Relaxed surfaces of NbSi2 (P6222)

Miller indices refer to the conventional cell with roughly a = 4.8 Å, c = 6.6 Å. A slab's termination, or an adsorbate's site, needn't be the most stable one. Unless it was free, the lattice is the bulk crystal's, which may come from another functional.

A (0001) slab (6 Nb and 12 Si atoms), relaxed in PBEsol:
18
Lattice="4.7696 0 0 -2.3848 4.1306 0 0 0 25.7306" pbc="T T F"
Si 1.212 0.709 7.364
Nb -1.192 2.065 7.437
Si 1.173 3.422 7.364
Nb 2.385 0 9.608
Si -0.013 1.312 9.556
Si 2.398 2.818 9.556
Si 3.63 0.669 11.776
Nb 1.192 2.065 11.758
Si -1.245 3.462 11.776
Si 1.14 0.669 13.954
Nb -1.192 2.065 13.972
Si 1.245 3.462 13.954
Nb 2.385 0 16.123
Si 0.013 1.312 16.174
Si 2.372 2.818 16.174
Nb 1.192 2.065 18.294
Si 3.558 0.709 18.366
Si -1.173 3.422 18.366

A (10-11) slab (9 Nb and 18 Si atoms), relaxed in PBEsol:
27
Lattice="4.7696 0 0 2.3848 7.7609 0 0 0 25.3208" pbc="T T F"
Si 1.235 1.547 7.593
Si 4.762 7.119 8.126
Nb 3.639 1.683 8.619
Si 3.512 4.271 8.645
Nb 2.379 6.517 9.18
Nb 1.168 3.507 9.72
Si 1.256 0.913 9.884
Si 4.775 5.749 10.247
Si 3.522 0.236 10.877
Si 3.522 2.796 10.934
Si 2.373 4.983 11.504
Si 1.237 2.109 12.075
Nb 3.58 7.229 12.073
Nb 4.759 4.291 12.66
Nb 3.58 1.353 13.248
Si 6.007 6.473 13.246
Si 2.373 3.599 13.816
Si 1.137 0.586 14.444
Si 3.522 5.786 14.387
Si 4.775 2.833 15.074
Si 6.026 7.669 15.437
Nb 5.938 5.075 15.601
Nb 2.379 2.065 16.141
Si 3.512 4.311 16.676
Nb 3.639 6.899 16.702
Si 4.762 1.463 17.195
Si 6.004 7.035 17.728

A (11-21) slab (15 Nb and 30 Si atoms), relaxed in PBEsol:
45
Lattice="8.119 0 0 3.9161 7.1121 0 0 0 24.5902" pbc="T T F"
Si 10.44 7.009 7.451
Si 4.975 2.258 7.588
Nb 3.681 4.609 7.576
Si 3.447 0.217 7.783
Si 1.89 2.784 7.822
Nb 8.757 5.106 7.877
Si 6.215 4.405 8.141
Si 4.76 6.813 8.126
Nb 7.551 2.095 8.252
Si 3.729 2.987 9.645
Nb 5.128 0.645 9.733
Si 10.418 5.416 9.764
Nb 1.941 1.112 9.979
Si 7.31 5.829 9.999
Si 8.655 3.587 10.059
Si 6.208 2.93 10.346
Nb 4.797 5.239 10.428
Si 7.603 0.473 10.462
Nb 2.324 3.78 11.939
Si 9.065 6.133 11.902
Si 3.687 1.417 11.952
Si 8.708 1.874 12.295
Nb 7.275 4.299 12.295
Si 5.849 6.712 12.295
Si 3.411 6.053 12.638
Nb 6.202 1.274 12.651
Si 4.805 3.616 12.688
Si 2.349 2.166 14.129
Si 8.99 4.573 14.245
Nb 7.647 6.924 14.162
Si 7.234 2.747 14.532
Nb 0.604 0.323 14.611
Si 5.919 5.007 14.591
Si 4.781 2.084 14.826
Nb 3.393 4.418 14.857
Si 10.135 6.773 14.945
Nb 9.073 2.994 16.338
Si 7.693 5.279 16.449
Si 2.37 0.603 16.464
Nb 5.853 3.39 16.713
Si 7.284 1.174 16.768
Si 4.579 5.683 16.807
Nb 4.821 0.485 17.014
Si 10.172 5.33 17.002
Si 3.375 2.833 17.139

A (11-20) slab (30 Nb and 60 Si atoms), relaxed in PBEsol:
90
Lattice="8.2612 0 0 0 13.1407 0 0 0 26.704" pbc="T T F"
Si 5.737 9.745 7.538
Nb 0 9.856 7.497
Si 2.524 9.966 7.538
Si 4.857 1.076 8.592
Si 3.404 5.494 8.592
Si 4.805 7.616 8.589
Si 7.601 7.661 8.616
Si 0.66 12.05 8.616
Si 3.456 12.095 8.589
Nb 2.107 1.07 8.691
Si 7.688 1.075 8.672
Si 0.573 5.495 8.672
Nb 6.154 5.501 8.691
Nb 2.045 7.671 8.693
Nb 6.216 12.04 8.693
Si 6.875 3.234 9.661
Si 1.386 3.336 9.661
Nb 4.131 3.285 9.746
Nb 4.131 9.856 9.723
Si 6.972 9.837 9.803
Si 1.289 9.874 9.803
Si 0.698 1.096 10.895
Si 7.564 5.474 10.895
Si 0.632 7.67 10.91
Si 7.629 12.041 10.91
Si 3.495 1.079 10.995
Nb 6.216 1.076 10.977
Nb 2.045 5.494 10.977
Si 4.766 5.491 10.995
Si 3.452 7.674 11.011
Nb 6.179 7.673 11.009
Nb 2.083 12.038 11.009
Si 4.809 12.037 11.011
Nb 0 3.285 12.101
Si 2.812 3.276 12.104
Si 5.449 3.295 12.104
Nb 0 9.856 12.206
Si 2.815 9.855 12.19
Si 5.446 9.856 12.19
Nb 2.081 1.09 13.348
Si 4.808 1.099 13.296
Si 3.453 5.471 13.296
Nb 6.18 5.48 13.348
Si 4.774 7.673 13.325
Si 3.487 12.038 13.325
Si 7.618 1.102 13.379
Si 0.643 5.468 13.379
Nb 2.049 7.661 13.356
Si 7.584 7.669 13.408
Si 0.678 12.042 13.408
Nb 6.212 12.05 13.356
Si 1.316 3.285 14.514
Nb 4.131 3.285 14.498
Si 6.946 3.286 14.514
Si 1.318 9.846 14.6
Nb 4.131 9.856 14.603
Si 6.943 9.865 14.6
Si 0.678 1.104 15.693
Nb 6.213 1.102 15.695
Nb 2.048 5.468 15.695
Si 7.583 5.467 15.693
Si 0.635 7.649 15.709
Nb 6.176 7.647 15.727
Nb 2.086 12.064 15.727
Si 7.626 12.062 15.709
Si 3.498 1.1 15.794
Si 4.763 5.471 15.794
Si 3.433 7.666 15.809
Si 4.828 12.045 15.809
Si 2.842 3.304 16.901
Si 5.419 3.267 16.901
Nb 0 3.285 16.981
Si 5.517 9.804 17.043
Nb 0 9.856 16.958
Si 2.744 9.907 17.043
Nb 2.086 1.101 18.011
Nb 6.175 5.469 18.011
Nb 2.024 7.64 18.013
Si 4.704 7.646 18.032
Si 3.557 12.065 18.032
Nb 6.237 12.071 18.013
Si 7.586 1.046 18.115
Si 4.791 1.091 18.088
Si 0.675 5.525 18.115
Si 3.47 5.479 18.088
Si 7.535 7.647 18.112
Si 0.726 12.064 18.112
Si 6.655 3.175 19.166
Nb 4.131 3.285 19.207
Si 1.607 3.396 19.166

A (10-10) slab (18 Nb and 36 Si atoms), relaxed in PBEsol:
54
Lattice="4.7696 0 0 0 13.1407 0 0 0 27.1717" pbc="T T F"
Nb 2.385 1.095 7.655
Si 1.202 3.228 8.075
Si 3.568 12.103 8.075
Si 3.413 5.663 8.367
Si 1.357 9.668 8.367
Si 0 1.095 8.729
Si 0 7.665 8.814
Nb 3.546 3.268 9.447
Nb 1.114 5.456 9.448
Nb 3.656 9.875 9.448
Nb 1.224 12.063 9.447
Si 2.385 7.665 10.159
Si 2.385 1.095 10.273
Si 1.221 3.271 10.836
Si 3.549 12.06 10.836
Si 3.492 5.469 10.89
Si 1.277 9.861 10.89
Nb 0 1.095 11.546
Nb 0 7.665 11.544
Si 3.51 3.272 12.167
Si 1.22 5.467 12.153
Si 3.55 9.864 12.153
Si 1.26 12.059 12.167
Si 2.385 7.665 12.842
Si 2.385 1.095 12.882
Nb 1.181 3.299 13.586
Nb 3.566 5.462 13.585
Nb 1.203 9.869 13.585
Nb 3.588 12.032 13.586
Si 0 1.095 14.33
Si 0 7.665 14.29
Si 3.604 3.293 15.019
Si 1.125 5.489 15.005
Si 3.644 9.842 15.005
Si 1.165 12.038 15.019
Nb 2.385 1.095 15.628
Nb 2.385 7.665 15.625
Si 1.107 3.291 16.281
Si 3.606 5.49 16.336
Si 1.164 9.841 16.336
Si 3.662 12.04 16.281
Si 0 7.665 16.899
Si 0 1.095 17.013
Nb 3.499 3.304 17.724
Nb 1.161 5.492 17.724
Nb 3.609 9.838 17.724
Nb 1.271 12.026 17.724
Si 2.385 1.095 18.357
Si 2.385 7.665 18.443
Si 1.028 3.097 18.805
Si 3.741 12.233 18.805
Si 3.587 5.532 19.096
Si 1.183 9.799 19.096
Nb 0 7.665 19.517

A (10-12) slab (12 Nb and 24 Si atoms), relaxed in PBEsol:
36
Lattice="4.7696 0 0 0 10.5554 0 0 0 25.1013" pbc="T T F"
Si 3.6 2.661 7.615
Si 4.682 5.808 7.996
Nb 1.196 1.846 8.344
Si 3.653 8.615 8.283
Nb 2.37 4.731 8.752
Si 3.573 0.602 9.023
Nb 1.236 7.757 9.139
Si 4.765 3.76 9.476
Si 1.212 10.216 9.825
Si 3.582 6.682 9.985
Si 2.409 2.541 10.445
Si 1.135 5.628 10.818
Nb 3.598 9.128 10.875
Nb 4.767 1.512 11.252
Nb 3.568 4.51 11.688
Si 1.143 8.04 11.692
Si 2.354 0.477 12.053
Si 1.243 3.409 12.551
Si 3.628 6.991 12.55
Si 4.739 9.923 13.048
Si 3.528 2.36 13.409
Nb 1.184 5.889 13.413
Nb 2.382 8.888 13.849
Nb 1.213 1.272 14.226
Si 3.519 4.772 14.283
Si 0.024 7.858 14.656
Si 1.198 3.717 15.117
Si 3.597 0.184 15.276
Si 2.38 6.64 15.625
Nb 3.62 2.643 15.963
Si 1.188 9.798 16.078
Nb 4.755 5.669 16.349
Si 1.268 1.784 16.818
Nb 3.581 8.553 16.757
Si 2.297 4.592 17.106
Si 1.215 7.739 17.486

A (22-43) slab (30 Nb and 60 Si atoms), relaxed in PBEsol:
90
Lattice="8.2612 0 0 4.1306 14.962 0 0 0 24.295" pbc="T T F"
Si 0.579 0.348 7.404
Si 3.419 5.367 7.445
Nb 6.16 0.383 7.534
Si 1.536 2.767 7.46
Si 6.865 2.802 7.467
Nb 4.201 2.904 7.53
Si 3.509 0.362 7.563
Si 8.846 5.194 7.554
Nb 6.166 5.284 7.554
Si 4.816 7.235 8.404
Si 7.628 7.259 8.432
Si 5.701 9.782 8.437
Nb 2.039 7.238 8.524
Nb 8.315 9.825 8.533
Si 10.945 9.763 8.471
Si 7.618 12.301 8.511
Si 4.696 12.161 8.589
Nb 10.306 12.27 8.631
Si 2.824 1.747 9.532
Nb 8.277 1.753 9.539
Si 7.584 4.244 9.501
Nb 6.188 14.207 9.508
Si 8.908 14.224 9.453
Si 11.733 14.204 9.5
Si 5.437 1.738 9.56
Nb 2.058 4.222 9.58
Si 4.772 4.208 9.622
Si 8.901 6.206 10.495
Nb 4.166 8.639 10.47
Si 6.96 8.665 10.501
Si 3.472 11.153 10.541
Si 3.467 6.145 10.598
Nb 6.193 6.165 10.575
Si 9.58 8.67 10.559
Si 8.89 11.129 10.647
Nb 6.178 11.163 10.609
Si 1.331 0.601 11.624
Nb 4.14 0.59 11.633
Si 6.965 0.59 11.632
Si 3.469 3.11 11.614
Si 4.77 13.118 11.603
Nb 10.316 13.075 11.607
Nb 6.196 3.083 11.651
Si 8.923 3.07 11.68
Si 7.575 13.069 11.659
Nb 2.066 5.037 12.645
Si 4.793 5.05 12.615
Si 7.575 10.013 12.636
Si 7.6 5.011 12.681
Si 2.834 7.53 12.663
Si 5.461 7.519 12.671
Nb 8.271 7.53 12.662
Si 4.77 9.964 12.692
Nb 10.316 10.007 12.688
Si 8.89 11.953 13.648
Nb 2.063 1.955 13.72
Si 7.598 1.975 13.697
Nb 6.178 11.919 13.686
Si 9.58 14.412 13.736
Si 4.771 1.914 13.8
Si 3.472 11.929 13.754
Nb 4.166 14.443 13.825
Si 6.96 14.417 13.794
Nb 6.188 3.898 14.715
Si 8.903 3.912 14.673
Si 9.567 6.382 14.735
Si 3.454 3.877 14.794
Nb 4.147 6.367 14.756
Si 6.955 6.373 14.763
Si 3.472 8.878 14.795
Nb 6.188 8.875 14.787
Si 8.908 8.859 14.842
Nb 10.306 10.812 15.664
Si 4.696 10.921 15.706
Nb 6.169 0.882 15.771
Si 7.618 10.781 15.784
Nb 8.315 13.257 15.762
Si 10.945 13.319 15.824
Si 0.686 0.885 15.891
Si 3.497 0.861 15.863
Si 5.701 13.3 15.858
Nb 2.035 2.836 16.741
Si 4.716 2.926 16.741
Si 7.639 7.758 16.732
Si 7.55 2.753 16.85
Nb 8.331 5.216 16.765
Si 2.734 5.319 16.828
Si 5.667 5.353 16.835
Nb 10.29 7.737 16.761
Si 4.709 7.772 16.892

A (21-31) slab (21 Nb and 42 Si atoms), relaxed in PBEsol with the first 24 atoms held:
63
Lattice="8.119 0 0 1.1142 10.4964 0 0 0 25.257" pbc="T T F"
Si 5.844 7.763 10.714
Nb 2 9.462 10.724
Nb 2.329 4.806 10.978
Nb 7.275 5.397 11.231
Si 3.401 7.17 11.176
Si 3.7 2.516 11.527
Si 0.587 3.031 11.748
Si 4.802 4.807 11.791
Si 5.161 0.147 11.947
Si 1.928 0.815 12.232
Nb 6.203 2.514 12.243
Nb 7.647 8.354 12.497
Si 7.604 0.222 12.695
Nb 4.473 8.945 12.75
Si 0.898 6.064 13.046
Si 5.904 6.58 13.267
Si 2 8.355 13.31
Si 2.359 3.695 13.466
Si 7.245 4.363 13.751
Nb 3.401 6.063 13.762
Nb 3.73 1.406 14.015
Si 4.802 3.77 14.214
Nb 0.557 1.997 14.269
Si 6.215 9.613 14.565
Si 6.491 0.032 7.417
Si 3.255 0.171 7.932
Nb 7.55 2.249 7.906
Nb 8.987 8.223 8.069
Si 0.761 0.035 8.179
Nb 5.956 8.719 8.284
Si 2.238 5.97 8.535
Si 7.241 6.45 8.69
Si 3.408 8.159 8.676
Si 3.737 3.605 9.017
Si 0.615 4.151 9.099
Nb 4.775 5.923 9.281
Nb 5.141 1.247 9.449
Si 6.205 3.623 9.634
Nb 1.972 1.813 9.65
Si 7.616 9.471 10.032
Si 7.601 1.248 10.318
Si 4.533 9.927 10.271
Si 0.944 7.098 10.428
Si 6.201 1.424 14.79
Si 3.118 10.12 14.835
Si 7.664 7.266 14.937
Si 4.446 7.932 15.242
Nb 8.707 9.63 15.187
Nb 0.914 4.961 15.495
Nb 5.851 5.553 15.806
Si 1.988 7.335 15.772
Si 2.324 2.624 16.092
Si 7.242 3.254 16.244
Si 3.378 4.941 16.319
Si 3.797 0.278 16.628
Nb 4.806 2.67 16.637
Si 0.636 0.814 16.821
Nb 6.316 8.473 16.967
Si 6.256 0.445 17.128
Nb 3.063 9.099 17.249
Si 7.93 6.422 17.251
Si 4.295 6.906 17.545
Si 8.72 8.792 17.81

A (10-13) slab (18 Nb and 36 Si atoms), relaxed in PBEsol with the first 21 atoms held:
54
Lattice="4.7696 0 0 2.3848 14.0258 0 0 0 26.6983" pbc="T T F"
Si 4.77 4.755 11.26
Si 6.013 8.848 11.569
Si 5.911 13.524 11.569
Nb 2.385 3.591 11.877
Si 3.526 7.684 12.186
Si 3.628 12.359 12.186
Si 4.77 2.427 12.495
Nb 1.192 6.441 12.845
Nb 5.962 11.117 12.845
Si 2.385 1.106 13.195
Si 3.628 5.199 13.504
Si 3.526 9.874 13.504
Nb 2.385 13.967 13.812
Si 1.141 4.035 14.121
Si 6.013 8.71 14.121
Si 4.77 12.803 14.429
Nb 3.577 2.792 14.78
Nb 3.577 7.467 14.78
Si 2.385 11.482 15.13
Si 1.244 1.55 15.438
Si 1.141 6.225 15.438
Si 4.758 11.93 7.506
Nb 2.465 10.878 8.151
Si 1.341 0.806 8.34
Si 1.167 5.348 8.497
Si 4.89 9.652 8.724
Nb 6.078 13.685 9.005
Nb 3.543 4.432 9.072
Si 2.332 8.476 9.276
Si 1.175 3.08 9.511
Si 3.689 12.531 9.63
Nb 4.713 7.244 9.952
Si 3.583 2.001 10.114
Si 5.928 11.327 10.274
Si 2.353 6.147 10.479
Nb 3.579 10.115 10.945
Nb 1.196 0.735 10.962
Nb 4.787 10.328 15.734
Si 3.528 0.36 16.068
Si 3.59 5.032 16.107
Si 2.404 9.172 16.358
Nb 1.215 3.823 16.708
Nb 3.592 13.156 16.69
Si 4.757 7.79 17.106
Si 3.669 2.525 17.402
Si 6.025 11.901 17.497
Nb 2.355 6.714 17.639
Si 1.15 1.462 17.982
Si 3.55 10.781 18.01
Si 4.676 5.526 18.203
Nb 5.94 9.494 18.549
Nb 3.572 0.13 18.584
Si 3.585 8.544 19.13
Si 3.567 13.535 19.37

A (21-30) slab (21 Nb and 42 Si atoms), relaxed in PBEsol with the first 24 atoms held:
63
Lattice="6.5703 0 0 0 12.6191 0 0 0 26.0245" pbc="T T F"
Nb 5.475 2.704 11.077
Si 3.285 7.72 11.327
Si 1.095 1.333 11.393
Si 5.475 0.039 11.643
Nb 3.285 4.958 11.858
Nb 1.095 11.267 11.858
Si 5.475 9.876 12.074
Si 1.095 8.582 12.323
Si 3.285 2.195 12.39
Nb 5.475 7.211 12.639
Si 3.285 12.226 12.888
Si 1.095 5.84 12.955
Si 5.475 4.545 13.204
Nb 1.095 3.155 13.419
Nb 3.285 9.464 13.419
Si 5.475 1.764 13.635
Si 1.095 0.47 13.884
Si 3.285 6.702 13.951
Nb 5.475 11.718 14.2
Si 3.285 4.114 14.449
Si 1.095 10.346 14.516
Si 5.475 9.052 14.765
Nb 3.285 1.352 14.981
Nb 1.095 7.662 14.981
Si 1.223 7.526 7.729
Si 5.709 8.961 7.758
Nb 5.569 6.375 8.106
Si 1.119 4.891 8.35
Si 2.976 11.015 8.533
Si 5.473 3.741 8.567
Nb 3.338 8.521 8.755
Nb 1.029 2.278 8.873
Si 5.449 0.965 8.982
Si 3.27 5.853 9.188
Si 0.984 12.231 9.251
Nb 5.419 10.806 9.53
Si 3.307 3.138 9.71
Si 1.075 9.428 9.774
Si 5.496 8.141 10.147
Nb 3.266 0.437 10.255
Nb 1.09 6.742 10.352
Si 5.481 5.366 10.534
Si 1.091 4.073 10.782
Si 3.289 10.275 10.885
Si 5.465 6.273 15.233
Si 1.098 4.981 15.4
Si 3.294 11.222 15.517
Nb 5.476 3.614 15.748
Si 3.268 8.682 15.975
Si 1.095 2.241 16.104
Si 5.471 0.889 16.298
Nb 1.094 12.165 16.434
Nb 3.233 5.896 16.572
Si 5.472 10.739 16.804
Si 1.057 9.521 17.037
Si 3.298 3.15 17.161
Nb 5.412 8.062 17.246
Si 3.318 0.396 17.519
Si 1.002 6.724 17.578
Si 5.455 5.31 17.827
Nb 1.077 4.126 17.882
Nb 3.258 10.425 17.996
Si 3.054 7.943 18.368

A (11-22) slab (18 Nb and 36 Si atoms), relaxed in PBEsol:
54
Lattice="8.119 0 0 0 8.2612 0 0 0 25.1556" pbc="T T F"
Si 0.125 7.68 7.381
Nb 0.197 2.094 7.526
Si 0.139 4.751 7.547
Si 2.614 1.405 7.744
Si 2.525 6.717 7.746
Nb 2.661 4.06 7.829
Si 5.13 4.763 8.099
Si 4.948 7.704 8.142
Nb 5.063 2.09 8.208
Si 6.881 0.659 9.307
Si 6.918 3.471 9.277
Nb 6.895 6.205 9.309
Si 1.26 2.83 9.704
Si 1.262 5.443 9.67
Nb 1.273 8.253 9.662
Si 3.748 0.667 9.977
Nb 3.73 6.208 10.027
Si 3.692 3.49 10.085
Si 5.534 7.612 11.247
Nb 5.508 2.069 11.296
Si 5.482 4.798 11.328
Si 7.973 1.299 11.598
Nb 7.959 4.122 11.613
Si 7.966 6.933 11.583
Si 2.347 4.797 11.916
Nb 2.32 2.069 11.953
Si 2.29 7.6 11.976
Si 4.084 0.666 13.24
Si 4.141 3.469 13.18
Nb 4.112 6.199 13.202
Nb 6.592 8.253 13.542
Si 6.584 2.803 13.573
Si 6.577 5.43 13.557
Si 0.949 0.667 13.828
Si 0.897 3.482 13.908
Nb 0.923 6.199 13.86
Nb 2.701 2.077 15.128
Si 2.74 7.621 15.071
Si 2.683 4.798 15.178
Si 5.169 1.312 15.485
Nb 5.158 4.122 15.493
Si 5.171 6.961 15.451
Nb 7.655 2.075 15.847
Si 7.669 4.79 15.849
Si 7.632 7.602 15.879
Nb 1.368 6.221 16.948
Si 1.483 3.574 17.014
Si 1.301 0.632 17.057
Nb 3.771 8.191 17.327
Si 3.907 2.587 17.41
Si 3.817 5.536 17.411
Si 6.292 0.62 17.608
Nb 6.235 6.224 17.629
Si 6.306 3.549 17.775
